Relaxed crystal structures

CuHg2InSe4 (Pmn21), relaxed in r2SCAN:
{"group": "Pmn2_1", "cell": {"a": 8.405, "b": 7.368, "c": 6.961}, "sites": [["Cu", "2a", 0, 0.1626, 0], ["Hg", "4b", 0.2487, 0.33, 0.4927], ["In", "2a", 0, 0.8359, 0.4978], ["Se", "2a", 0, 0.1593, 0.6525], ["Se", "2a", 0, 0.8584, 0.1221], ["Se", "4b", 0.2352, 0.3224, 0.1078]]}

CuCd2GaS4 (Pmn21), relaxed in r2SCAN:
{"group": "Pmn2_1", "cell": {"a": 7.818, "b": 6.872, "c": 6.483}, "sites": [["Cu", "2a", 0, 0.1592, 0], ["Cd", "4b", 0.2477, 0.3243, 0.4939], ["Ga", "2a", 0, 0.8324, 0.4985], ["S", "2a", 0, 0.1353, 0.6445], ["S", "2a", 0, 0.854, 0.1463], ["S", "4b", 0.2508, 0.3189, 0.1015]]}

CuCd2InS4 (Pmn21), relaxed in r2SCAN:
{"group": "Pmn2_1", "cell": {"a": 8.028, "b": 7.007, "c": 6.601}, "sites": [["Cu", "2a", 0, 0.1641, 0], ["Cd", "4b", 0.2496, 0.3305, 0.4979], ["In", "2a", 0, 0.8367, 0.4998], ["S", "2a", 0, 0.1608, 0.6502], ["S", "2a", 0, 0.856, 0.1237], ["S", "4b", 0.2375, 0.3221, 0.1116]]}

CuHg2GaS4 (Pmn21), relaxed in r2SCAN:
{"group": "Pmn2_1", "cell": {"a": 7.791, "b": 6.927, "c": 6.53}, "sites": [["Cu", "2a", 0, 0.1551, 0], ["Hg", "4b", 0.2465, 0.3264, 0.4887], ["Ga", "2a", 0, 0.8337, 0.4974], ["S", "2a", 0, 0.1321, 0.6483], ["S", "2a", 0, 0.8568, 0.1476], ["S", "4b", 0.2487, 0.3164, 0.0973]]}

CuCd2GaSe4 (Pmn21), relaxed in r2SCAN:
{"group": "Pmn2_1", "cell": {"a": 8.209, "b": 7.201, "c": 6.801}, "sites": [["Cu", "2a", 0, 0.1591, 0], ["Cd", "4b", 0.2474, 0.3252, 0.4941], ["Ga", "2a", 0, 0.8308, 0.4982], ["Se", "2a", 0, 0.138, 0.6437], ["Se", "2a", 0, 0.8522, 0.1426], ["Se", "4b", 0.2486, 0.3199, 0.1035]]}

CuCd2GaTe4 (Pmn21), relaxed in r2SCAN:
{"group": "Pmn2_1", "cell": {"a": 8.807, "b": 7.722, "c": 7.308}, "sites": [["Cu", "2a", 0, 0.1584, 0], ["Cd", "4b", 0.2478, 0.3276, 0.4951], ["Ga", "2a", 0, 0.8319, 0.4997], ["Te", "2a", 0, 0.1447, 0.6457], ["Te", "2a", 0, 0.8514, 0.138], ["Te", "4b", 0.2445, 0.3203, 0.1071]]}

CuHg2GaS4 (Pmn21), relaxed in r2SCANh:
{"group": "Pmn2_1", "cell": {"a": 7.808, "b": 6.896, "c": 6.518}, "sites": [["Cu", "2a", 0, 0.156, 0], ["Hg", "4b", 0.2468, 0.3258, 0.4897], ["Ga", "2a", 0, 0.8325, 0.4981], ["S", "2a", 0, 0.1325, 0.646], ["S", "2a", 0, 0.8544, 0.1486], ["S", "4b", 0.2505, 0.3172, 0.0987]]}
